Relaxed structures from a DFT study of N on C's site at the Si core of the basal 90° Shockley partial in SiC (P63mc)

They can include metastable forms and reference structures, such as a clean host or a free molecule. Learned potentials proposed many of the starting structures, and made any amorphous part.

The defect in the dipole's cell (C447NSi448, charge +1), relaxed in r2SCAN:
896
Lattice="19.5527 -20.1928 -1.5565 17.7566 20.1928 1.5522 0 0 12.3107" pbc="T T T"
Si 8.975 -2.386 -0.185
C 8.89 -5.504 -0.063
C 17.577 -17.965 -0.013
Si 19.37 -17.342 -0.009
C 19.454 -15.448 -0.01
Si 15.939 -14.795 -0.011
Si 21.243 -14.823 -0.011
C 15.969 -12.905 -0.011
C 21.283 -12.92 -0.013
Si 14.205 -12.275 -0.011
Si 19.512 -12.287 -0.012
Si 24.853 -12.31 -0.02
C 14.204 -10.402 -0.012
C 19.521 -10.394 -0.012
C 24.865 -10.396 -0.015
Si 12.429 -9.79 -0.014
Si 17.742 -9.765 -0.011
Si 23.083 -9.756 -0.012
Si 28.433 -9.762 -0.016
C 12.411 -7.917 -0.019
C 17.721 -7.872 -0.011
C 23.076 -7.842 -0.01
C 28.442 -7.83 -0.009
Si 8.883 -7.353 -0.035
Si 14.17 -7.283 -0.012
Si 19.489 -7.242 -0.01
Si 24.858 -7.202 -0.009
Si 30.236 -7.207 -0.017
C 14.13 -5.406 -0.009
C 19.437 -5.35 -0.009
C 24.83 -5.282 -0.004
C 30.26 -5.287 -0.02
Si 10.644 -4.887 -0.02
Si 5.409 -4.812 -0.021
Si 15.873 -4.749 -0.007
Si 21.199 -4.708 -0.01
Si 32.083 -4.69 -0.011
Si 26.619 -4.626 0.032
C 10.654 -3.056 -0.01
C 5.491 -2.925 -0.019
C 15.775 -2.857 0
C 21.086 -2.81 -0.013
C 32.161 -2.783 -0.016
Si 13.988 -2.254 0.002
Si 3.791 -2.237 0.011
Si 19.262 -2.2 -0.007
Si 24.66 -2.152 0.008
Si 30.377 -2.108 -0.027
C 13.787 -0.366 0.026
C 19.063 -0.313 -0.004
C 36.01 -0.303 -0.005
C 26.559 -2.673 0.091
C 4.055 -0.345 0.071
Si 5.933 0.244 0.122
Si 11.991 0.229 0.07
Si 27.174 0.531 0.361
Si 9.406 0.205 1.201
C 8.073 -3.027 1.362
Si 25.091 0.533 1.406
C 8.968 2.096 1.412
C 20.231 -17.979 1.533
C 22.119 -15.465 1.529
C 16.805 -15.432 1.527
Si 23.92 -14.851 1.521
Si 18.584 -14.808 1.527
C 13.325 -12.883 1.528
C 18.622 -12.911 1.527
C 23.953 -12.937 1.521
Si 16.856 -12.281 1.527
Si 22.178 -12.295 1.525
C 11.549 -10.411 1.526
C 16.859 -10.397 1.527
C 22.191 -10.392 1.526
C 27.539 -10.407 1.522
Si 9.773 -9.807 1.524
Si 15.084 -9.776 1.527
Si 20.408 -9.762 1.528
Si 25.76 -9.755 1.525
C 9.765 -7.943 1.511
C 15.063 -7.893 1.525
C 20.392 -7.859 1.529
C 25.762 -7.829 1.529
Si 11.529 -7.325 1.526
Si 16.823 -7.257 1.528
Si 22.168 -7.226 1.529
Si 27.55 -7.19 1.534
C 6.257 -5.456 1.516
C 11.509 -5.464 1.529
C 16.773 -5.371 1.531
C 22.121 -5.324 1.53
C 27.556 -5.265 1.546
Si 8.03 -4.877 1.457
Si 13.241 -4.787 1.529
Si 18.525 -4.727 1.531
Si 23.894 -4.677 1.53
Si 29.387 -4.657 1.533
C 2.889 -2.87 1.542
C 13.169 -2.896 1.541
C 18.414 -2.833 1.533
C 23.781 -2.76 1.525
C 29.452 -2.758 1.534
Si 6.373 -2.357 1.526
Si 11.396 -2.311 1.525
Si 16.608 -2.217 1.54
Si 21.934 -2.18 1.53
Si 33.118 -2.174 1.528
C 21.721 -0.294 1.518
C 33.358 -0.281 1.502
Si 19.896 0.332 1.535
Si 35.162 0.337 1.525
Si 29.925 0.397 1.526
C 14.384 2.178 1.549
C 19.729 2.22 1.54
C 24.907 2.368 1.548
Si 5.182 2.797 1.544
Si 10.753 2.758 1.514
Si 16.153 2.823 1.545
Si 21.467 2.869 1.544
Si 31.859 2.895 1.545
C 5.248 4.699 1.535
C 10.688 4.661 1.53
C 16.069 4.713 1.542
C 21.398 4.748 1.544
C 31.919 4.779 1.544
Si 7.056 5.308 1.508
Si 12.469 5.316 1.539
Si 17.837 5.357 1.542
Si 28.426 5.457 1.549
C 7.077 7.231 1.526
C 12.444 7.227 1.54
C 17.799 7.251 1.543
C 23.119 7.281 1.547
C 28.424 7.32 1.543
Si 10.654 7.854 1.537
Si 16.012 7.871 1.543
Si 21.341 7.889 1.544
Si 26.651 7.917 1.549
C 10.658 9.773 1.541
C 16.007 9.765 1.544
C 21.329 9.765 1.543
C 26.644 9.775 1.539
Si 14.23 10.402 1.544
Si 19.558 10.397 1.543
Si 24.868 10.384 1.54
C 14.252 12.309 1.547
C 19.573 12.287 1.544
C 24.866 12.25 1.535
Si 16.041 12.93 1.547
Si 21.348 12.9 1.542
C 16.096 14.824 1.549
C 21.39 14.781 1.543
Si 17.893 15.45 1.55
Si 27.666 -2.092 1.615
C 11.157 -0.421 1.592
C 1.344 -0.316 1.551
C 16.396 -0.331 1.557
Si 3.153 0.303 1.568
Si 14.57 0.285 1.582
C 3.353 2.195 1.551
C 30.08 2.288 1.56
Si 26.667 2.992 1.604
C 26.661 4.841 1.573
Si 23.146 5.407 1.553
C 18.005 17.347 1.556
Si 16.257 17.995 1.553
C 28.143 -0.236 1.736
C 6.746 -0.522 1.758
C 8.278 -0.526 2.471
Si 8.809 -2.357 2.905
Si 8.883 -7.34 3.045
C 8.879 -5.48 3.02
Si 10.618 -4.831 3.049
Si 24.691 -2.124 3.048
C 24.412 -0.241 2.979
C 30.814 -0.249 3.015
Si 7.942 2.719 2.971
C 7.954 4.643 3.026
C 17.573 -17.964 3.066
Si 19.366 -17.341 3.07
C 19.451 -15.447 3.067
Si 15.949 -14.781 3.067
Si 21.241 -14.822 3.066
C 15.976 -12.897 3.067
C 21.281 -12.919 3.064
Si 14.208 -12.277 3.069
Si 19.51 -12.288 3.066
Si 24.855 -12.312 3.058
C 14.206 -10.404 3.067
C 19.52 -10.394 3.066
C 24.867 -10.397 3.063
Si 12.432 -9.795 3.065
Si 17.741 -9.767 3.067
Si 23.084 -9.757 3.065
Si 28.433 -9.761 3.064
C 12.418 -7.927 3.059
C 17.72 -7.873 3.067
C 23.076 -7.843 3.067
C 28.442 -7.829 3.073
Si 14.173 -7.284 3.063
Si 19.488 -7.242 3.068
Si 24.858 -7.2 3.067
Si 30.236 -7.207 3.075
C 14.133 -5.406 3.064
C 19.436 -5.351 3.07
C 24.831 -5.283 3.066
C 30.262 -5.288 3.084
Si 5.41 -4.817 3.065
Si 15.873 -4.747 3.07
Si 21.198 -4.709 3.07
Si 32.09 -4.698 3.075
Si 26.624 -4.623 3.077
C 5.497 -2.94 3.073
C 10.576 -2.937 3.056
C 15.772 -2.853 3.077
C 21.084 -2.814 3.068
C 32.181 -2.802 3.079
C 26.573 -2.688 3.078
Si 3.786 -2.247 3.081
Si 13.979 -2.248 3.084
Si 19.262 -2.2 3.072
Si 30.415 -2.113 3.072
C 13.702 -0.366 3.139
C 3.973 -0.349 3.11
C 19.057 -0.315 3.067
C 36 -0.302 3.076
Si 5.766 0.241 3.146
Si 0.504 0.322 3.094
Si 17.249 0.312 3.083
Si 22.554 0.365 3.052
Si 32.563 0.361 3.052
C 6.069 2.132 3.067
C 11.663 2.12 3.086
C 17.073 2.204 3.08
C 22.354 2.246 3.081
C 32.708 2.255 3.077
C 27.524 2.377 3.149
Si 2.487 2.831 3.093
Si 13.453 2.783 3.089
Si 18.824 2.845 3.079
Si 24.068 2.929 3.105
Si 34.485 2.871 3.077
Si 29.278 3.001 3.095
C 13.378 4.681 3.08
C 18.742 4.73 3.08
C 24.031 4.796 3.099
C 29.298 4.85 3.084
Si 9.759 5.279 3.064
Si 15.156 5.336 3.082
Si 20.499 5.375 3.083
Si 25.783 5.446 3.109
Si 31.07 5.437 3.083
C 9.758 7.209 3.075
C 15.122 7.239 3.082
C 20.464 7.262 3.082
C 25.77 7.309 3.091
Si 7.978 7.863 3.069
Si 13.333 7.861 3.081
Si 18.683 7.879 3.081
Si 23.994 7.905 3.086
Si 29.31 7.919 3.083
C 13.332 9.768 3.083
C 18.673 9.765 3.082
C 23.984 9.769 3.08
Si 11.553 10.419 3.081
Si 16.899 10.4 3.083
Si 22.211 10.391 3.081
C 11.569 12.344 3.085
C 16.919 12.298 3.085
C 22.217 12.27 3.08
Si 18.701 12.919 3.084
Si 23.991 12.869 3.074
Si 13.368 12.951 3.084
C 18.754 14.808 3.087
C 13.412 14.852 3.086
Si 20.54 15.428 3.085
Si 15.224 15.467 3.088
C 15.327 17.366 3.089
Si 18.912 17.98 3.095
Si 11.821 0.22 3.187
Si 27.877 0.567 3.448
Si 8.34 0.214 4.293
C 8.058 -3.006 4.496
Si 29.972 0.54 4.475
C 8.796 2.082 4.502
C 20.229 -17.978 4.607
Si 22.037 -17.359 4.611
C 22.118 -15.463 4.603
C 16.803 -15.434 4.606
Si 18.583 -14.809 4.607
Si 23.919 -14.849 4.596
C 13.322 -12.89 4.607
C 18.622 -12.912 4.606
C 23.953 -12.937 4.597
Si 16.856 -12.281 4.607
Si 22.178 -12.295 4.602
C 11.55 -10.411 4.604
C 16.859 -10.397 4.607
C 22.191 -10.393 4.604
C 27.538 -10.408 4.599
Si 9.773 -9.808 4.599
Si 15.084 -9.774 4.605
Si 20.409 -9.761 4.605
Si 25.76 -9.754 4.602
C 9.766 -7.946 4.584
C 15.062 -7.891 4.604
C 20.393 -7.859 4.606
C 25.76 -7.827 4.606
Si 11.528 -7.323 4.589
Si 16.823 -7.256 4.606
Si 22.169 -7.224 4.607
Si 27.545 -7.18 4.613
C 6.258 -5.462 4.597
C 11.508 -5.458 4.582
C 16.772 -5.37 4.608
C 22.126 -5.323 4.607
C 27.534 -5.243 4.625
Si 8.021 -4.867 4.556
Si 13.248 -4.798 4.603
Si 18.525 -4.727 4.609
Si 23.902 -4.671 4.606
Si 29.34 -4.607 4.609
C 2.891 -2.865 4.621
C 13.183 -2.918 4.612
C 18.414 -2.833 4.611
C 23.811 -2.764 4.595
C 29.336 -2.63 4.606
Si 11.415 -2.364 4.626
Si 6.377 -2.298 4.609
Si 16.611 -2.217 4.615
Si 21.95 -2.173 4.602
Si 33.129 -2.174 4.61
C 1.359 -0.317 4.641
C 16.411 -0.331 4.622
C 21.697 -0.293 4.576
C 33.358 -0.282 4.607
Si 14.597 0.287 4.639
Si 19.892 0.33 4.6
Si 35.159 0.338 4.618
Si 25.123 0.389 4.595
C 3.367 2.19 4.635
C 14.4 2.18 4.622
C 19.721 2.22 4.616
C 24.958 2.283 4.631
C 30.139 2.39 4.622
Si 10.683 2.685 4.598
Si 5.202 2.783 4.628
Si 16.161 2.826 4.62
Si 21.459 2.868 4.619
Si 31.892 2.937 4.618
C 10.655 4.62 4.61
C 5.256 4.689 4.615
C 16.073 4.714 4.619
C 21.394 4.75 4.621
C 26.662 4.833 4.65
C 31.939 4.808 4.619
Si 7.063 5.295 4.588
Si 12.452 5.296 4.616
Si 17.84 5.358 4.62
Si 23.14 5.417 4.628
Si 28.426 5.449 4.632
C 7.08 7.223 4.604
C 12.436 7.216 4.618
C 17.8 7.252 4.62
C 23.115 7.288 4.624
C 28.425 7.315 4.624
Si 10.652 7.855 4.614
Si 16.014 7.871 4.62
Si 21.339 7.891 4.622
Si 26.652 7.915 4.627
C 10.658 9.774 4.618
C 16.008 9.766 4.621
C 21.328 9.766 4.62
C 26.643 9.774 4.616
Si 14.23 10.405 4.621
Si 19.557 10.397 4.621
Si 24.869 10.385 4.618
C 14.252 12.312 4.623
C 19.572 12.287 4.622
C 24.867 12.254 4.612
Si 16.041 12.931 4.624
Si 21.347 12.899 4.62
C 16.096 14.825 4.626
C 21.389 14.779 4.622
Si 17.893 15.452 4.627
C 18.004 17.35 4.633
Si 16.254 17.995 4.63
Si 27.385 -2.067 4.675
C 6.595 -0.402 4.688
Si 3.18 0.298 4.667
Si 26.669 2.975 4.677
C 11.027 -0.534 4.835
C 26.892 -0.235 4.798
C 9.485 -0.554 5.512
Si 8.975 -2.386 5.97
C 17.577 -17.965 6.142
Si 19.37 -17.342 6.147
C 19.454 -15.448 6.145
Si 15.939 -14.795 6.145
Si 21.243 -14.823 6.144
C 15.969 -12.905 6.144
C 21.283 -12.92 6.142
Si 14.206 -12.275 6.144
Si 19.512 -12.288 6.144
Si 24.853 -12.31 6.135
C 14.204 -10.402 6.143
C 19.52 -10.395 6.144
C 24.865 -10.396 6.141
Si 12.429 -9.79 6.142
Si 17.742 -9.766 6.144
Si 23.083 -9.756 6.143
Si 28.433 -9.761 6.139
C 12.412 -7.917 6.136
C 17.721 -7.872 6.145
C 23.076 -7.843 6.145
C 28.442 -7.83 6.146
Si 8.883 -7.353 6.12
Si 14.171 -7.283 6.143
Si 19.489 -7.242 6.145
Si 24.857 -7.2 6.146
Si 30.235 -7.207 6.138
C 8.89 -5.504 6.092
C 14.131 -5.405 6.146
C 19.437 -5.35 6.147
C 30.26 -5.288 6.135
Si 10.645 -4.887 6.136
Si 5.409 -4.812 6.134
Si 15.874 -4.748 6.148
Si 21.2 -4.707 6.145
Si 32.083 -4.69 6.144
C 10.654 -3.056 6.146
C 5.491 -2.925 6.136
C 21.088 -2.81 6.142
C 32.162 -2.784 6.139
Si 19.266 -2.198 6.148
Si 30.377 -2.109 6.127
C 24.233 -0.263 6.1
C 30.639 -0.217 6.081
Si 22.49 0.352 6.127
Si 32.497 0.372 6.126
C 11.69 2.122 6.141
Si 7.953 2.723 6.09
C 7.958 4.646 6.125
Si 9.759 5.283 6.144
Si 7.978 7.863 6.146
C 24.829 -5.284 6.151
Si 26.619 -4.621 6.186
C 15.776 -2.857 6.155
C 26.564 -2.684 6.246
Si 13.989 -2.254 6.158
Si 3.791 -2.237 6.166
Si 24.645 -2.118 6.165
C 13.789 -0.366 6.182
C 4.055 -0.345 6.227
C 19.06 -0.312 6.151
C 36.009 -0.303 6.151
Si 11.992 0.229 6.226
Si 0.499 0.323 6.168
Si 17.242 0.312 6.165
C 6.099 2.141 6.183
C 17.069 2.204 6.162
C 22.346 2.245 6.151
C 32.696 2.256 6.156
C 27.513 2.352 6.228
Si 13.466 2.795 6.152
Si 18.823 2.842 6.158
Si 24.064 2.935 6.155
Si 29.268 2.948 6.177
Si 34.481 2.868 6.159
C 13.383 4.688 6.155
C 18.742 4.729 6.159
C 24.028 4.8 6.159
C 29.292 4.819 6.169
Si 15.16 5.339 6.156
Si 20.5 5.375 6.161
Si 25.782 5.444 6.182
Si 31.063 5.426 6.16
C 9.759 7.212 6.152
C 15.124 7.24 6.158
C 20.464 7.261 6.161
C 25.769 7.308 6.168
Si 13.334 7.86 6.156
Si 18.683 7.879 6.16
Si 23.994 7.904 6.163
Si 29.311 7.921 6.16
C 13.334 9.766 6.158
C 18.673 9.765 6.16
C 23.984 9.769 6.158
Si 11.556 10.414 6.158
Si 16.898 10.4 6.16
Si 22.211 10.391 6.159
C 11.574 12.333 6.163
C 16.919 12.298 6.162
C 22.217 12.269 6.158
Si 13.37 12.948 6.164
Si 18.701 12.919 6.162
Si 23.991 12.866 6.153
C 13.418 14.848 6.168
C 18.754 14.809 6.164
Si 20.54 15.431 6.163
Si 15.226 15.466 6.167
C 15.334 17.364 6.17
Si 18.914 17.98 6.175
Si 5.933 0.244 6.278
Si 27.17 0.537 6.526
Si 9.407 0.205 7.356
C 8.073 -3.027 7.517
Si 8.03 -4.877 7.612
Si 25.08 0.537 7.556
C 8.969 2.096 7.568
C 20.23 -17.979 7.689
C 22.119 -15.465 7.684
C 16.804 -15.432 7.683
Si 23.92 -14.851 7.677
Si 18.584 -14.808 7.683
C 13.324 -12.884 7.684
C 18.622 -12.911 7.682
C 23.953 -12.937 7.676
Si 16.856 -12.281 7.682
Si 22.178 -12.295 7.68
C 11.549 -10.412 7.682
C 16.859 -10.398 7.682
C 22.191 -10.393 7.682
C 27.539 -10.407 7.678
Si 9.773 -9.807 7.679
Si 15.084 -9.776 7.682
Si 20.408 -9.762 7.683
Si 25.76 -9.755 7.68
C 9.765 -7.943 7.667
C 15.063 -7.893 7.681
C 20.391 -7.861 7.684
C 25.761 -7.829 7.685
Si 11.529 -7.325 7.681
Si 16.824 -7.257 7.684
Si 22.166 -7.227 7.684
Si 27.549 -7.19 7.689
C 6.257 -5.456 7.671
C 11.509 -5.464 7.684
C 16.773 -5.371 7.686
C 22.119 -5.329 7.686
C 27.556 -5.267 7.701
Si 13.242 -4.787 7.684
Si 18.526 -4.726 7.686
Si 23.891 -4.678 7.687
Si 29.386 -4.657 7.688
C 2.889 -2.87 7.697
C 13.169 -2.896 7.696
C 18.415 -2.832 7.689
C 23.776 -2.78 7.69
C 29.453 -2.759 7.689
Si 6.373 -2.357 7.681
Si 11.396 -2.311 7.681
Si 16.61 -2.216 7.696
Si 21.939 -2.175 7.685
Si 33.117 -2.174 7.683
C 11.157 -0.421 7.747
C 1.344 -0.316 7.707
C 16.398 -0.331 7.714
C 21.695 -0.293 7.684
C 33.357 -0.281 7.658
Si 3.152 0.303 7.723
Si 14.572 0.285 7.738
Si 19.894 0.33 7.693
Si 35.161 0.337 7.681
Si 29.926 0.396 7.68
C 3.353 2.195 7.706
C 14.384 2.178 7.705
C 19.725 2.22 7.696
C 30.08 2.288 7.714
C 24.909 2.384 7.709
Si 5.182 2.797 7.699
Si 10.753 2.758 7.67
Si 16.153 2.822 7.7
Si 21.465 2.868 7.692
Si 31.858 2.895 7.7
C 5.248 4.699 7.69
C 10.688 4.661 7.686
C 16.069 4.712 7.697
C 21.397 4.749 7.701
C 26.664 4.845 7.73
C 31.919 4.779 7.699
Si 7.056 5.308 7.663
Si 12.469 5.316 7.694
Si 17.837 5.356 7.697
Si 23.147 5.404 7.706
Si 28.426 5.459 7.704
C 7.077 7.231 7.682
C 12.444 7.227 7.695
C 17.799 7.251 7.698
C 23.119 7.28 7.704
C 28.425 7.321 7.698
Si 10.655 7.854 7.693
Si 16.013 7.871 7.698
Si 21.342 7.888 7.7
Si 26.651 7.916 7.704
C 10.658 9.773 7.697
C 16.007 9.765 7.699
C 21.329 9.764 7.698
C 26.644 9.775 7.694
Si 14.23 10.402 7.699
Si 19.558 10.397 7.699
Si 24.868 10.384 7.695
C 14.252 12.309 7.702
C 19.573 12.287 7.7
C 24.866 12.25 7.69
Si 16.041 12.93 7.702
Si 21.348 12.9 7.697
C 16.096 14.824 7.705
C 21.39 14.781 7.698
Si 17.893 15.45 7.705
C 18.004 17.347 7.711
Si 16.257 17.995 7.708
Si 27.664 -2.095 7.759
Si 26.662 2.993 7.757
C 6.746 -0.522 7.913
C 28.152 -0.241 7.894
C 8.278 -0.526 8.626
Si 8.809 -2.357 9.06
Si 7.942 2.72 9.127
C 17.573 -17.964 9.222
Si 19.366 -17.341 9.225
C 19.451 -15.447 9.222
Si 15.948 -14.782 9.223
Si 21.241 -14.822 9.221
C 15.975 -12.898 9.223
C 21.281 -12.919 9.22
Si 14.208 -12.277 9.224
Si 19.51 -12.288 9.222
Si 24.855 -12.312 9.213
C 14.206 -10.405 9.222
C 19.52 -10.394 9.222
C 24.867 -10.397 9.219
Si 12.432 -9.795 9.22
Si 17.741 -9.767 9.222
Si 23.084 -9.757 9.221
Si 28.433 -9.761 9.219
C 12.418 -7.927 9.215
C 17.72 -7.873 9.223
C 23.076 -7.843 9.223
C 28.442 -7.829 9.229
Si 8.883 -7.34 9.201
Si 14.173 -7.284 9.218
Si 19.488 -7.242 9.223
Si 24.858 -7.201 9.223
Si 30.236 -7.207 9.231
C 8.879 -5.48 9.175
C 14.133 -5.407 9.219
C 19.436 -5.351 9.225
C 24.831 -5.283 9.225
C 30.262 -5.288 9.24
Si 5.41 -4.817 9.22
Si 10.618 -4.831 9.204
Si 15.873 -4.747 9.225
Si 21.198 -4.71 9.223
Si 32.089 -4.697 9.23
Si 26.623 -4.624 9.228
C 5.497 -2.94 9.228
C 10.576 -2.937 9.211
C 15.772 -2.853 9.232
C 21.084 -2.814 9.225
C 32.18 -2.801 9.235
C 26.571 -2.688 9.232
Si 3.786 -2.247 9.236
Si 13.979 -2.248 9.24
Si 19.262 -2.2 9.229
Si 24.689 -2.123 9.192
Si 30.413 -2.112 9.224
C 19.058 -0.315 9.231
C 35.999 -0.302 9.231
C 24.404 -0.24 9.166
C 30.812 -0.247 9.174
Si 0.504 0.322 9.249
Si 17.249 0.312 9.242
Si 22.552 0.364 9.195
Si 32.562 0.361 9.209
C 6.069 2.132 9.222
C 11.663 2.12 9.241
C 17.073 2.204 9.237
C 22.353 2.245 9.235
C 32.707 2.255 9.233
Si 2.487 2.831 9.248
Si 13.453 2.783 9.244
Si 18.824 2.845 9.233
Si 34.485 2.871 9.233
Si 29.276 2.999 9.249
C 7.954 4.643 9.181
C 13.378 4.681 9.235
C 18.742 4.73 9.236
C 29.297 4.848 9.239
Si 9.759 5.279 9.22
Si 15.157 5.336 9.237
Si 20.499 5.375 9.237
Si 31.07 5.436 9.238
C 9.758 7.209 9.23
C 15.122 7.239 9.237
C 20.464 7.261 9.239
C 25.769 7.309 9.247
Si 7.978 7.863 9.224
Si 13.333 7.861 9.237
Si 18.683 7.879 9.237
Si 23.994 7.905 9.241
Si 29.31 7.919 9.238
C 13.332 9.768 9.238
C 18.673 9.765 9.237
C 23.984 9.769 9.235
Si 11.553 10.419 9.236
Si 16.899 10.4 9.238
Si 22.211 10.391 9.236
C 11.568 12.344 9.24
C 16.919 12.298 9.24
C 22.217 12.27 9.236
Si 18.701 12.919 9.239
Si 23.991 12.869 9.229
Si 13.368 12.951 9.24
C 18.754 14.808 9.242
C 13.411 14.852 9.241
Si 20.54 15.428 9.24
Si 15.223 15.467 9.243
C 15.327 17.366 9.245
C 13.702 -0.366 9.294
C 3.973 -0.349 9.265
Si 5.766 0.241 9.301
Si 11.821 0.22 9.342
C 27.522 2.372 9.306
Si 24.066 2.929 9.254
C 24.032 4.795 9.259
Si 25.783 5.445 9.262
Si 18.912 17.98 9.25
Si 27.867 0.56 9.596
Si 8.34 0.214 10.448
Si 29.966 0.536 10.634
C 9.766 -7.946 10.739
Si 11.528 -7.322 10.744
C 11.508 -5.458 10.737
Si 8.021 -4.867 10.711
C 8.058 -3.006 10.651
C 21.723 -0.294 10.742
Si 25.129 0.393 10.738
C 8.796 2.082 10.658
Si 7.063 5.295 10.743
C 20.229 -17.978 10.763
Si 22.037 -17.359 10.766
C 22.118 -15.463 10.759
C 16.802 -15.434 10.762
Si 18.583 -14.809 10.762
Si 23.919 -14.849 10.752
C 13.321 -12.891 10.763
C 18.622 -12.912 10.761
C 23.953 -12.937 10.752
Si 16.856 -12.281 10.762
Si 22.178 -12.295 10.757
C 11.549 -10.412 10.759
C 16.859 -10.397 10.762
C 22.191 -10.392 10.759
C 27.539 -10.408 10.755
Si 9.773 -9.808 10.754
Si 15.084 -9.775 10.76
Si 20.409 -9.761 10.76
Si 25.76 -9.755 10.758
C 15.062 -7.891 10.759
C 20.394 -7.857 10.762
C 25.76 -7.827 10.763
Si 16.823 -7.257 10.761
Si 22.17 -7.223 10.761
Si 27.545 -7.181 10.768
C 6.258 -5.462 10.752
C 16.772 -5.371 10.764
C 22.128 -5.318 10.763
C 27.533 -5.24 10.781
Si 13.248 -4.798 10.758
Si 18.524 -4.727 10.764
Si 23.905 -4.67 10.763
Si 29.341 -4.608 10.765
C 2.892 -2.865 10.777
C 13.183 -2.918 10.768
C 18.412 -2.834 10.767
C 23.816 -2.744 10.761
C 29.332 -2.629 10.763
Si 11.415 -2.364 10.781
Si 6.377 -2.298 10.764
Si 16.61 -2.218 10.771
Si 21.945 -2.179 10.757
Si 33.128 -2.174 10.765
Si 27.388 -2.075 10.821
C 6.595 -0.402 10.843
C 1.359 -0.316 10.797
C 16.409 -0.331 10.779
C 33.358 -0.282 10.763
Si 3.18 0.298 10.822
Si 14.596 0.288 10.795
Si 19.894 0.332 10.76
Si 35.159 0.338 10.773
C 3.367 2.189 10.79
C 14.4 2.181 10.778
C 19.724 2.22 10.773
C 24.951 2.266 10.799
C 30.135 2.386 10.777
Si 10.683 2.685 10.754
Si 5.202 2.783 10.783
Si 16.161 2.826 10.776
Si 21.461 2.869 10.768
Si 31.89 2.935 10.773
Si 26.67 2.971 10.833
C 10.655 4.62 10.765
C 5.256 4.689 10.77
C 16.073 4.714 10.775
C 21.395 4.749 10.778
C 26.659 4.827 10.806
C 31.937 4.806 10.775
Si 12.452 5.296 10.771
Si 17.839 5.358 10.775
Si 23.14 5.419 10.782
Si 28.425 5.446 10.787
C 7.08 7.223 10.759
C 12.436 7.216 10.773
C 17.8 7.252 10.776
C 23.115 7.289 10.78
C 28.424 7.312 10.779
Si 10.652 7.855 10.769
Si 16.013 7.871 10.775
Si 21.339 7.892 10.777
Si 26.651 7.915 10.782
C 10.657 9.774 10.774
C 16.007 9.766 10.776
C 21.328 9.767 10.776
C 26.643 9.773 10.772
Si 14.23 10.405 10.776
Si 19.557 10.398 10.776
Si 24.869 10.385 10.773
C 14.251 12.312 10.778
C 19.572 12.287 10.778
C 24.867 12.254 10.767
Si 16.041 12.931 10.779
Si 21.347 12.899 10.775
C 16.096 14.825 10.781
C 21.389 14.779 10.777
Si 17.893 15.452 10.782
C 18.003 17.35 10.788
Si 16.253 17.995 10.786
C 11.026 -0.534 10.991
C 26.87 -0.244 10.959
C 9.484 -0.554 11.668
C 30.638 -0.217 12.238
Si 7.953 2.723 12.245
N 24.229 -0.244 12.252
Si 0.5 0.323 12.323
Si 17.241 0.312 12.32
Si 22.478 0.366 12.281
Si 32.498 0.372 12.281
C 6.099 2.141 12.339
C 11.69 2.122 12.297
C 17.07 2.204 12.317
C 22.355 2.24 12.307
C 32.695 2.256 12.311
Si 13.465 2.795 12.308
Si 18.823 2.844 12.314
Si 24.067 2.944 12.312
Si 29.269 2.945 12.332
Si 34.481 2.868 12.314
C 7.958 4.646 12.281
C 13.383 4.688 12.31
C 18.742 4.729 12.315
C 24.028 4.801 12.316
C 29.289 4.816 12.325
Si 9.759 5.283 12.299
Si 15.159 5.339 12.312
Si 20.499 5.375 12.316
Si 25.783 5.445 12.337
Si 31.063 5.424 12.316
C 9.759 7.212 12.307
C 15.124 7.24 12.313
C 20.464 7.261 12.316
C 25.769 7.308 12.323
Si 7.978 7.863 12.301
Si 13.334 7.86 12.311
Si 18.682 7.879 12.315
Si 23.994 7.905 12.319
Si 29.31 7.919 12.315
C 13.334 9.766 12.313
C 18.673 9.765 12.315
C 23.984 9.769 12.313
Si 11.556 10.414 12.314
Si 16.898 10.4 12.316
Si 22.211 10.391 12.314
C 11.574 12.333 12.318
C 16.919 12.298 12.318
C 22.218 12.27 12.313
Si 13.37 12.948 12.319
Si 18.701 12.919 12.317
Si 23.992 12.866 12.308
C 13.418 14.848 12.323
C 18.754 14.809 12.319
Si 20.54 15.431 12.318
Si 15.226 15.466 12.322
C 15.334 17.364 12.325
Si 18.914 17.98 12.33
C 27.51 2.344 12.383
